Relaxed surfaces of CuCa7Zn8O16 (P21)

Miller indices refer to the conventional cell with roughly a = 21.3 Å, b = 5.5 Å, c = 6.3 Å, beta = 90.1°. A slab's termination, or an adsorbate's site, needn't be the most stable one. Unless it was free, the lattice is the bulk crystal's, which may come from another functional.

A (210) slab (42 Ca, 6 Cu, 96 O and 48 Zn atoms, net moment 6 μB), relaxed in r2SCAN with the first 79 atoms held:
192
Lattice="6.3439 0 0 0.0795 24.0183 0 0 0 29.7099" pbc="T T F"
O 1.614 3.191 11.785
O 4.799 3.205 11.776
O 4.791 15.243 11.806
O 1.627 15.303 11.82
Zn 4.792 1.168 12.314
Zn 1.638 1.147 12.387
Zn 1.626 13.231 12.384
Zn 4.799 13.221 12.394
Zn 3.199 22.412 12.413
Zn 0.042 10.491 12.512
Zn 3.21 10.492 12.51
Zn 0.075 22.445 12.49
O 2.773 20.406 12.748
O 0.039 8.446 13.088
O 3.212 8.448 13.087
O 5.912 20.486 13.47
O 1.674 23.045 13.54
Ca 0.039 3.505 13.587
Ca 3.212 3.512 13.588
Zn 0.038 6.56 13.585
Zn 3.214 6.562 13.584
O 1.626 11.058 13.56
O 4.797 11.063 13.553
Ca 0.053 15.585 13.633
Ca 3.229 15.583 13.606
Zn 0.084 18.619 13.618
Zn 3.304 18.701 13.6
O 4.794 22.907 13.605
O 1.626 5.38 13.72
O 4.798 5.377 13.727
O 4.829 17.416 13.734
O 1.709 17.442 13.885
O 4.797 1.809 14.16
O 1.633 1.856 14.2
O 1.624 13.906 14.207
O 4.81 13.907 14.224
Cu 4.568 21.199 14.701
Ca 1.626 8.926 14.798
Ca 4.798 8.929 14.798
Ca 1.549 20.921 14.758
Ca 0.026 0.166 14.976
Ca 3.195 0.189 14.962
Ca 3.211 12.249 15.002
Ca 0.04 12.254 15.008
O 3.73 19.586 15.432
O 0.04 7.271 15.588
O 3.211 7.27 15.586
O 0.591 18.95 15.784
Cu 1.934 17.533 15.912
O 0.036 3.726 16.043
O 3.215 3.726 16.047
O 3.202 15.82 15.997
O 3.301 22.118 16.149
Zn 1.624 2.543 16.192
Zn 4.798 2.545 16.178
Ca 1.626 5.595 16.181
Ca 4.798 5.597 16.183
O 0.043 10.12 16.245
O 3.208 10.117 16.247
Zn 1.631 14.642 16.181
Zn 4.785 14.595 16.24
O 6.364 15.742 16.19
Ca 4.954 17.647 16.172
O 0.139 22.006 16.324
O 1.614 0.652 16.688
O 4.799 0.666 16.679
O 4.791 12.705 16.709
O 1.627 12.764 16.723
Zn 4.872 22.648 17.217
Zn 1.626 10.693 17.287
Zn 4.799 10.682 17.297
Zn 3.199 19.874 17.316
Zn 1.718 22.627 17.29
Zn 0.042 7.953 17.415
Zn 3.21 7.954 17.413
Zn 0.075 19.906 17.394
O 2.773 17.867 17.651
O 0.039 5.908 17.991
O 3.212 5.909 17.99
Zn 3.213 12.752 7.873
Zn 6.385 12.754 7.875
Zn 3.114 0.437 7.977
O 2.57 22.721 7.97
Zn 6.297 0.578 8.073
O 0.039 10.943 8.249
O 3.213 10.942 8.249
O 1.524 1.423 8.641
O 1.628 13.566 8.574
O 4.799 13.57 8.57
O 4.633 1.381 8.672
Zn 0.035 9.096 8.661
Zn 3.208 9.095 8.661
Zn 3.416 21.189 8.688
O 5.899 22.9 8.728
O 1.621 7.878 8.758
O 4.792 7.877 8.759
O 4.884 19.896 8.816
Ca 0.031 6.099 8.888
Ca 3.203 6.09 8.89
Ca 3.279 18.113 8.874
Zn 0.138 21.082 8.915
Ca 0.097 18.131 9.006
O 1.739 19.89 8.967
O 4.79 4.548 9.274
O 1.61 4.557 9.293
O 1.676 16.613 9.317
O 4.848 16.612 9.351
Ca 0.027 2.901 9.938
Ca 3.173 2.85 9.913
Ca 1.626 11.389 9.957
Ca 4.797 11.391 9.958
Ca 0.061 14.903 9.968
Ca 3.233 14.904 9.964
Cu 4.605 23.667 9.994
Ca 1.612 23.298 10.057
O 3.744 22.049 10.587
O 0.037 9.76 10.688
O 3.209 9.759 10.687
O 0.6 21.402 10.922
Cu 1.959 20.003 11.044
O 3.226 0.614 11.227
O 0.032 6.306 11.204
O 3.207 6.307 11.203
O 3.235 18.398 11.162
Zn 1.621 5.092 11.327
Zn 4.788 5.093 11.311
Ca 1.623 8.142 11.328
Ca 4.795 8.143 11.329
O 0.045 12.636 11.325
O 3.209 12.63 11.331
Zn 1.668 17.167 11.324
O 0.045 0.443 11.437
Zn 4.822 17.122 11.376
O 6.401 18.314 11.361
Ca 4.933 20.154 11.387
O 4.793 8.563 18.445
Zn 0.093 16.115 18.439
Zn 3.315 16.175 18.441
O 5.936 17.985 18.378
O 1.696 20.607 18.382
Ca 0.051 0.966 18.462
Ca 3.231 0.972 18.462
Zn 0.048 4.027 18.485
Zn 3.224 4.028 18.484
O 1.619 8.546 18.458
Ca 3.213 13.054 18.475
Ca 6.372 13.061 18.508
O 4.809 20.399 18.499
O 1.638 2.805 18.551
O 4.81 2.803 18.554
O 1.729 14.883 18.559
O 4.836 14.862 18.558
O 4.907 23.341 19.049
O 1.599 11.413 19.096
O 4.755 11.413 19.107
O 1.736 23.408 19.097
Cu 4.535 18.629 19.558
Ca 3.167 9.805 19.836
Ca 0.184 21.746 19.835
Ca 3.334 21.743 19.817
Ca 1.627 6.267 19.856
Ca 4.799 6.261 19.863
Ca 6.345 9.819 19.852
Ca 1.584 18.202 19.975
O 3.686 17.017 20.199
O 3.228 4.55 20.486
O 0.057 4.552 20.488
Cu 1.773 14.827 20.541
O 0.581 16.2 20.539
Ca 1.645 3.023 20.884
Ca 4.817 3.012 20.891
O 3.077 13.413 20.939
Ca 4.934 15.251 20.892
O 0.056 1.231 21.005
O 3.261 1.237 21.006
O 6.262 13.236 20.989
Zn 1.663 0.047 21.115
Zn 4.7 12.111 21.118
O 3.372 19.645 21.052
Zn 4.908 23.994 21.129
O 3.173 7.617 21.222
O 6.345 7.636 21.225
Zn 1.522 12.125 21.156
O 0.335 19.536 21.439
O 1.588 10.264 21.546
O 4.72 10.261 21.548
O 4.946 22.136 21.496
O 1.784 22.238 21.536
Zn 5.009 20.264 21.817
Zn 1.592 8.453 21.922
Zn 4.753 8.451 21.922
Zn 1.868 20.458 21.99

A (210) slab (42 Ca, 6 Cu, 96 O and 48 Zn atoms, net moment 4 μB), relaxed in r2SCAN with the first 79 atoms held:
192
Lattice="6.3439 0 0 0.0795 24.0183 0 0 0 29.8326" pbc="T T F"
O 1.614 0.652 11.811
O 4.799 0.666 11.802
O 4.791 12.705 11.832
O 1.627 12.764 11.846
Zn 4.872 22.648 12.34
Zn 1.626 10.693 12.41
Zn 4.799 10.682 12.42
Zn 3.199 19.874 12.439
Zn 1.718 22.627 12.413
Zn 0.042 7.953 12.538
Zn 3.21 7.954 12.536
Zn 0.075 19.906 12.516
O 2.773 17.867 12.774
O 0.039 5.908 13.114
O 3.212 5.909 13.113
O 5.912 17.947 13.496
Ca 0.039 0.966 13.613
Ca 3.212 0.974 13.614
Zn 0.038 4.022 13.611
Zn 3.214 4.023 13.61
O 1.626 8.52 13.586
O 4.797 8.525 13.579
Ca 3.229 13.045 13.632
Zn 0.084 16.081 13.644
Zn 3.304 16.163 13.626
O 4.794 20.369 13.631
O 1.674 20.507 13.566
O 1.626 2.842 13.746
Ca 0.053 13.047 13.659
O 4.798 2.839 13.753
O 4.829 14.877 13.76
O 1.709 14.904 13.911
O 1.624 11.368 14.233
O 1.712 23.336 14.226
O 4.876 23.289 14.186
O 4.81 11.368 14.25
Cu 4.568 18.66 14.727
Ca 1.626 6.388 14.823
Ca 4.798 6.391 14.824
Ca 1.549 18.383 14.784
Ca 0.04 9.716 15.034
Ca 3.211 9.711 15.028
Ca 0.106 21.646 15.002
Ca 3.274 21.669 14.988
O 3.73 17.048 15.458
O 0.04 4.733 15.614
O 3.211 4.732 15.612
O 0.591 16.412 15.81
Cu 1.934 14.995 15.938
O 3.202 13.282 16.023
O 0.036 1.188 16.069
O 3.215 1.188 16.073
Zn 1.624 0.005 16.218
Zn 4.798 0.007 16.204
Ca 1.626 3.057 16.207
Ca 4.798 3.059 16.209
Zn 1.631 12.104 16.207
O 6.364 13.204 16.216
Ca 4.954 15.108 16.198
O 3.301 19.58 16.175
O 0.043 7.582 16.271
O 3.208 7.579 16.273
Zn 4.785 12.056 16.266
O 0.139 19.468 16.35
O 1.627 10.226 16.749
O 4.791 10.167 16.735
O 1.693 22.132 16.714
O 4.878 22.146 16.705
Zn 4.872 20.11 17.243
Zn 4.799 8.144 17.323
Zn 1.626 8.154 17.313
Zn 3.199 17.336 17.342
Zn 1.718 20.089 17.316
Zn 0.042 5.415 17.441
Zn 3.21 5.415 17.439
Zn 0.075 17.368 17.42
O 2.773 15.329 17.677
O 0.039 3.369 18.017
O 3.212 3.371 18.016
O 1.624 2.536 7.61
Zn 1.584 0.798 7.737
Zn 4.388 21.273 7.825
Zn 0.044 10.252 7.902
Zn 3.217 10.25 7.9
O 2.881 20.197 7.873
O 0.041 8.442 8.283
O 3.217 8.441 8.283
O 1.632 11.044 8.611
O 4.802 11.051 8.604
Ca 0.017 3.631 8.716
Ca 3.235 3.631 8.709
O 4.799 5.37 8.729
Zn 0.044 6.603 8.675
Zn 3.21 6.603 8.676
O 5.923 20.356 8.652
O 1.653 23.362 8.73
O 1.626 5.404 8.818
Zn 3.41 18.632 8.813
Ca 3.294 15.589 8.913
O 4.895 17.313 8.905
Ca 0.114 15.61 9.041
O 1.746 17.366 9.027
Zn 0.103 18.562 9.006
O 4.768 22.748 8.999
O 4.797 1.998 9.211
O 1.689 14.075 9.349
O 4.862 14.075 9.378
Ca 1.549 21.101 9.504
Ca 1.628 8.872 9.984
Ca 4.8 8.875 9.989
Ca 0.07 12.395 9.995
Ca 3.241 12.393 9.989
Ca 3.269 0.069 10.091
Cu 4.708 21.11 10.146
Ca 6.288 24.015 10.068
O 0.026 7.211 10.714
O 3.227 7.209 10.713
O 3.874 19.485 10.663
O 0.651 18.95 10.931
O 0.091 3.692 11.098
O 3.155 3.681 11.094
Cu 1.971 17.52 11.064
Zn 4.801 2.513 11.159
O 3.245 15.848 11.211
Ca 1.626 5.609 11.295
Ca 4.798 5.591 11.328
O 3.278 22.084 11.34
O 0.046 10.079 11.362
O 3.209 10.073 11.368
Zn 1.682 14.638 11.353
Zn 4.826 14.588 11.399
O 0.07 15.762 11.412
Ca 4.953 17.608 11.421
O 0.144 22.03 11.412
Zn 1.618 2.575 11.613
Zn 0.089 13.493 18.315
Zn 0.045 1.476 18.51
Zn 3.22 1.477 18.508
O 1.615 6.01 18.467
O 4.791 6.009 18.464
Zn 3.248 13.604 18.549
O 6.016 15.349 18.513
O 4.851 17.711 18.52
O 1.688 17.966 18.462
Ca 0.133 22.418 18.504
Ca 3.305 22.42 18.507
O 1.635 0.257 18.561
O 4.807 0.257 18.564
Ca 3.149 10.547 18.556
Ca 6.354 10.51 18.576
O 4.815 12.319 18.632
O 1.658 12.433 18.589
O 1.576 8.864 19.128
O 4.696 8.858 19.134
O 1.736 20.838 19.071
O 4.905 20.75 19.087
Cu 4.665 16.082 19.573
Ca 1.8 16.025 19.739
Ca 1.621 3.693 19.89
Ca 4.794 3.693 19.876
Ca 3.144 7.234 19.856
Ca 6.317 7.259 19.88
Ca 0.242 19.239 19.987
Ca 3.277 19.205 20
O 3.91 14.518 20.232
O 0.053 1.991 20.505
O 3.221 1.988 20.502
O 3.589 17.004 20.747
Ca 1.64 0.449 20.904
Ca 4.812 0.456 20.916
O 6.19 10.575 20.985
Ca 4.825 12.473 21.001
O 0.128 22.702 21.022
O 3.335 22.703 21.028
O 3.075 10.795 21.083
O 3.149 5.023 21.24
O 6.336 5.045 21.239
Zn 1.478 9.533 21.192
Zn 4.644 9.468 21.21
Zn 4.905 21.45 21.18
Zn 1.739 21.484 21.245
Cu 1.765 12.131 21.497
O 0.17 16.702 21.459
O 1.742 19.677 21.52
O 4.7 7.629 21.575
O 1.568 7.674 21.566
O 4.943 19.587 21.579
Zn 4.736 5.823 21.947
Zn 1.576 5.867 21.945
Zn 4.972 17.762 21.882
O 0.377 13.274 21.972
Zn 0.188 15.008 21.954

A (301) slab (42 Ca, 6 Cu, 96 O and 48 Zn atoms, net moment 6 μB), relaxed in r2SCAN with the first 72 atoms held:
192
Lattice="5.5211 0 0 0 28.533 0 0 0 28.8811" pbc="T T F"
Zn 0.682 7.348 11.846
Zn 2.076 0.212 11.879
Zn 2.1 14.4 11.881
Zn 0.673 21.573 11.887
Zn 4.786 4.562 12.252
Zn 4.823 18.745 12.28
Zn 3.436 25.92 12.267
Zn 3.389 11.597 12.39
Ca 3.396 8.559 12.741
O 1.848 10.406 12.738
Ca 4.839 1.518 12.843
O 4.288 6.364 12.805
O 4.098 13.418 12.813
O 4.165 20.536 12.806
O 4.098 27.712 12.799
Ca 4.85 15.709 12.875
Ca 3.424 22.879 12.851
O 0.61 3.504 13.198
O 0.611 17.67 13.234
O 2.127 24.84 13.229
O 3.372 3.399 13.294
O 3.37 17.565 13.33
O 4.887 24.761 13.3
O 1.404 0.533 13.722
Ca 2.09 5.36 13.653
O 1.337 7.651 13.715
O 1.527 14.704 13.723
Ca 2.079 19.551 13.685
O 1.337 21.89 13.729
Ca 0.663 26.723 13.678
O 4.609 10.663 13.79
Ca 0.636 12.509 13.787
Zn 0.628 9.471 14.138
Zn 2.063 2.323 14.248
Zn 2.025 16.507 14.276
Zn 0.676 23.682 14.261
Zn 4.86 6.669 14.647
Zn 4.837 20.857 14.649
Zn 3.434 28.029 14.642
Zn 3.443 13.72 14.683
Cu 3.218 10.401 15.145
O 4.106 1.285 15.171
Ca 4.842 3.63 15.208
O 4.081 8.45 15.182
Ca 4.827 17.828 15.239
O 4.161 22.646 15.184
Ca 3.425 24.987 15.22
O 4.22 15.49 15.284
O 2.452 12.189 15.353
O 0.624 5.572 15.614
O 0.626 19.779 15.62
O 2.126 26.946 15.601
O 3.386 5.503 15.65
O 3.384 19.711 15.656
O 4.887 26.869 15.669
O 5.213 13.093 15.918
Ca 2.067 7.454 16.031
O 1.459 9.793 15.986
Ca 0.664 0.295 16.051
O 1.401 2.636 16.087
Cu 0.458 14.882 16.126
O 1.321 16.832 16.089
Ca 2.081 21.653 16.062
O 1.345 23.997 16.1
Zn 2.076 4.425 16.621
Zn 0.682 11.562 16.588
Zn 2.1 18.613 16.624
Zn 0.673 25.786 16.629
Zn 3.436 1.601 17.009
Zn 4.786 8.775 16.995
Zn 4.823 22.959 17.022
Zn 3.389 15.811 17.132
Zn 4.675 0.447 7.877
Zn 4.702 14.629 7.879
Zn 3.556 21.785 7.873
O 4 2.175 8.053
O 1.936 6.368 8.061
O 4.064 16.361 8.051
O 4.196 23.518 8.051
Ca 3.212 4.404 8.24
Zn 3.32 7.602 8.187
O 4.16 9.274 8.176
Ca 3.362 18.583 8.236
Ca 4.892 25.752 8.228
Ca 4.921 11.429 8.295
O 0.617 13.565 8.377
O 2.138 20.705 8.397
O 0.574 27.889 8.388
O 3.459 13.323 8.613
O 4.825 20.494 8.591
O 3.416 27.67 8.584
Ca 2.068 15.372 8.944
Ca 0.667 22.503 8.947
Ca 2.055 1.12 8.959
O 1.412 17.682 9.046
O 1.323 24.85 9.038
O 1.269 3.496 9.068
O 4.649 6.427 9.12
Ca 0.55 8.369 9.128
O 1.423 10.548 9.092
Zn 0.713 5.356 9.36
Zn 1.985 12.378 9.367
Zn 0.726 19.465 9.365
Zn 2.005 26.632 9.358
Zn 4.971 2.574 9.784
Zn 3.331 23.87 9.844
Zn 3.161 9.738 9.9
Zn 4.92 16.701 9.862
O 4.127 18.415 10.448
O 4.127 25.582 10.433
O 4.009 4.228 10.462
Cu 3.254 6.198 10.514
Ca 4.826 27.929 10.548
O 2.493 8.016 10.57
O 4.227 11.294 10.555
Ca 4.822 13.605 10.583
Ca 3.427 20.745 10.557
O 0.58 1.363 10.841
O 2.135 22.722 10.85
O 3.363 1.272 10.909
O 3.38 15.484 10.893
O 0.613 15.564 10.867
O 4.886 22.636 10.915
Ca 2.057 3.223 11.315
O 1.481 5.61 11.288
O 5.244 8.881 11.252
O 1.346 12.643 11.281
Ca 2.08 17.44 11.319
O 1.328 19.799 11.312
Ca 0.657 24.61 11.301
O 1.41 26.973 11.304
Cu 0.494 10.664 11.352
O 1.882 14.591 17.42
Ca 3.429 12.738 17.485
O 4.08 3.373 17.586
Ca 4.851 5.75 17.586
O 4.299 10.546 17.63
O 4.096 17.616 17.561
Ca 4.838 19.9 17.605
O 4.15 24.721 17.611
Ca 3.423 27.084 17.609
O 0.605 7.74 17.947
O 2.125 0.534 17.986
O 3.357 7.617 18.045
O 0.585 21.909 18.006
O 4.89 0.444 18.058
O 3.329 21.787 18.087
Ca 0.659 2.442 18.343
Ca 2.078 9.597 18.32
O 1.368 11.869 18.443
Ca 0.684 16.746 18.365
O 1.399 18.954 18.399
Ca 2.04 23.782 18.363
O 1.367 4.761 18.462
O 4.695 14.87 18.522
O 1.341 26.118 18.473
Zn 0.663 13.668 18.854
Zn 2.067 20.635 19.021
Zn 0.626 27.87 19.024
Zn 2.214 6.446 19.076
Zn 3.471 3.706 19.531
Zn 4.777 10.883 19.557
Zn 3.654 17.814 19.63
Zn 4.721 25.073 19.559
O 4.145 5.5 19.844
Cu 3.315 14.498 19.848
Ca 4.839 7.867 19.929
O 3.954 12.62 19.851
O 2.566 16.3 19.869
O 4.173 19.689 19.905
Ca 4.736 22.042 19.95
O 4.012 26.83 19.886
Ca 3.429 0.659 19.966
O 2.054 2.676 20.31
O 0.595 24.017 20.331
O 0.656 9.84 20.351
O 4.886 2.474 20.497
O 3.349 9.627 20.476
O 3.266 23.777 20.53
O 5.471 17.348 20.649
Ca 0.576 4.609 20.663
Ca 2.066 11.745 20.673
O 1.508 14.008 20.709
Cu 0.344 19.187 20.695
Ca 2.078 25.948 20.692
O 1.293 6.817 20.832
O 1.173 20.947 20.819
O 1.412 28.193 20.848
Zn 0.784 1.398 21.029
Zn 1.942 8.548 21.022
Zn 1.008 15.818 20.963
Zn 1.829 22.701 21.039

A (30-1) slab (42 Ca, 6 Cu, 96 O and 48 Zn atoms, net moment 6 μB), relaxed in r2SCAN with the first 72 atoms held:
192
Lattice="5.5211 0 0 0 28.6388 0 0 0 28.9115" pbc="T T F"
Zn 3.443 5.302 11.878
Zn 4.823 12.493 11.873
Zn 3.434 19.667 11.915
Zn 4.786 26.849 11.952
Zn 2.1 8.163 12.235
Zn 0.628 1.128 12.319
Zn 0.676 15.319 12.277
Zn 2.076 22.493 12.313
O 1.527 6.367 12.746
Ca 2.079 11.189 12.832
O 1.345 13.528 12.8
O 1.404 20.698 12.841
O 1.459 27.967 12.848
Ca 0.664 18.358 12.869
Ca 2.09 25.548 12.904
O 1.848 2.624 13.089
Cu 0.458 4.001 13.196
O 3.384 9.248 13.215
O 4.887 16.396 13.241
O 0.626 9.292 13.279
O 2.127 16.476 13.311
O 0.624 23.624 13.337
O 3.386 23.581 13.273
Cu 3.218 0.233 13.357
O 4.609 1.609 13.463
Ca 4.85 7.324 13.648
O 4.22 4.905 13.704
O 4.165 12.174 13.712
Ca 3.425 14.514 13.683
Ca 4.839 21.684 13.72
O 4.106 19.344 13.752
O 4.288 26.505 13.806
Zn 3.389 3.106 14.233
Zn 4.837 10.379 14.24
Zn 3.436 17.554 14.275
Zn 4.86 24.71 14.317
Zn 2.025 6.023 14.6
Zn 0.673 13.205 14.637
Zn 2.063 20.379 14.679
Zn 0.682 27.57 14.675
O 1.321 4.259 15.129
O 2.452 0.23 15.158
Ca 2.081 9.065 15.191
O 1.337 11.411 15.161
Ca 0.663 16.243 15.233
O 1.401 18.588 15.199
O 1.337 25.747 15.187
Ca 0.636 1.821 15.298
Ca 2.067 23.423 15.255
O 3.37 7.082 15.544
O 0.611 7.19 15.637
O 4.887 14.281 15.604
O 3.372 21.449 15.64
O 2.126 14.358 15.673
O 0.61 21.557 15.733
Ca 4.827 5.216 16.022
Ca 3.424 12.395 16.044
Ca 3.396 26.818 15.979
O 4.098 2.892 16.09
O 4.161 10.051 16.078
O 4.098 17.228 16.116
Ca 4.842 19.573 16.086
O 4.081 24.38 16.148
O 5.213 28.409 16.119
Zn 3.443 1.069 16.602
Zn 4.823 8.26 16.598
Zn 3.434 15.434 16.64
Zn 4.786 22.616 16.677
Zn 2.1 3.929 16.96
Zn 0.676 11.085 17.002
Zn 2.076 18.26 17.037
Zn 0.628 25.533 17.044
Zn 1.996 12.415 7.807
Zn 0.792 19.485 7.902
Zn 1.998 26.615 7.925
Zn 0.825 5.178 7.972
O 1.362 10.715 8.034
O 1.442 17.759 8.07
O 1.332 24.893 8.105
O 1.556 3.431 8.159
Ca 2.174 15.545 8.241
Ca 2.213 1.187 8.304
Ca 0.594 22.672 8.277
O 3.416 13.459 8.389
O 4.898 20.57 8.431
O 1.77 6.773 8.468
O 3.403 27.715 8.458
O 0.717 13.663 8.58
O 2.059 20.784 8.613
O 0.712 27.899 8.613
O 4.618 5.505 8.738
Cu 0.554 8.173 8.747
Cu 3.208 4.257 8.824
Ca 4.858 11.549 8.841
O 4.444 8.998 8.974
Ca 3.419 18.768 8.981
Ca 4.883 25.916 9.015
O 4.204 2.077 9.127
O 4.134 16.452 9.076
O 4.153 23.59 9.096
Zn 3.533 7.24 9.26
Zn 4.831 0.271 9.428
Zn 4.795 14.634 9.365
Zn 3.493 21.775 9.41
Zn 2.008 10.325 9.813
Zn 0.515 17.357 9.833
Zn 2.285 24.48 9.839
Zn 0.42 3.001 9.864
O 1.35 1.322 10.455
O 2.388 4.412 10.535
O 1.409 8.564 10.452
Ca 2.091 13.348 10.529
O 1.389 15.689 10.455
O 1.37 22.849 10.479
Ca 0.672 20.499 10.594
Ca 2.059 27.653 10.604
Ca 0.626 5.968 10.699
O 3.378 11.305 10.772
O 0.599 11.448 10.897
O 4.9 18.548 10.877
O 2.127 18.629 10.936
O 3.363 25.691 10.902
O 0.604 25.831 11.008
Ca 3.349 2.366 11.305
O 4.125 7.075 11.307
Ca 4.807 9.438 11.267
O 4.179 14.275 11.313
Ca 3.412 16.648 11.327
O 4.083 21.46 11.348
O 5.185 3.946 11.408
Ca 4.87 23.819 11.367
O 4.091 28.61 11.393
O 1.496 2.156 17.523
O 1.469 23.756 17.55
Ca 2.081 6.957 17.558
O 1.324 9.3 17.567
Ca 0.651 14.117 17.592
O 1.432 16.467 17.6
Ca 2.137 21.293 17.622
O 1.862 27.042 17.825
Cu 0.486 28.497 17.893
O 3.378 4.992 17.956
O 0.608 5.052 18.014
O 4.889 12.132 17.973
O 2.139 12.224 18.045
O 3.4 19.314 17.995
Cu 3.188 24.632 18.032
O 0.643 19.381 18.073
O 4.612 26.001 18.226
Ca 4.843 3.089 18.302
Ca 3.428 10.266 18.325
O 4.197 0.731 18.411
O 4.119 7.918 18.427
Ca 4.856 17.437 18.359
O 4.145 15.084 18.473
O 4.321 22.267 18.525
Zn 3.4 27.611 18.904
Zn 4.942 6.224 19.025
Zn 3.271 13.417 19.091
Zn 5.097 20.572 19.156
Zn 1.95 1.844 19.47
Zn 0.717 8.976 19.51
Zn 2.045 16.153 19.543
Zn 0.705 23.337 19.47
O 1.169 0.099 19.753
O 1.381 7.175 19.82
O 1.47 21.543 19.829
Ca 2.053 4.857 19.909
Ca 0.653 11.998 19.934
O 1.376 14.34 19.852
O 2.362 24.654 19.867
Ca 0.784 26.421 19.916
Ca 2.151 19.183 19.972
O 3.401 2.822 20.254
O 4.813 9.987 20.296
O 3.483 17.163 20.33
O 0.567 3.055 20.466
O 2.131 10.2 20.488
O 0.648 17.363 20.52
Ca 3.343 8.089 20.635
Ca 3.448 22.495 20.593
Ca 4.782 0.937 20.652
Ca 4.937 15.252 20.668
Zn 3.828 25.509 20.707
O 4.133 27.365 20.735
O 4.039 5.859 20.812
O 4.205 13.015 20.847
O 5.139 24.185 20.833
O 4.128 20.191 20.866
Zn 4.671 4.131 20.98
Zn 3.547 11.288 21.011
Zn 4.763 18.456 21.049
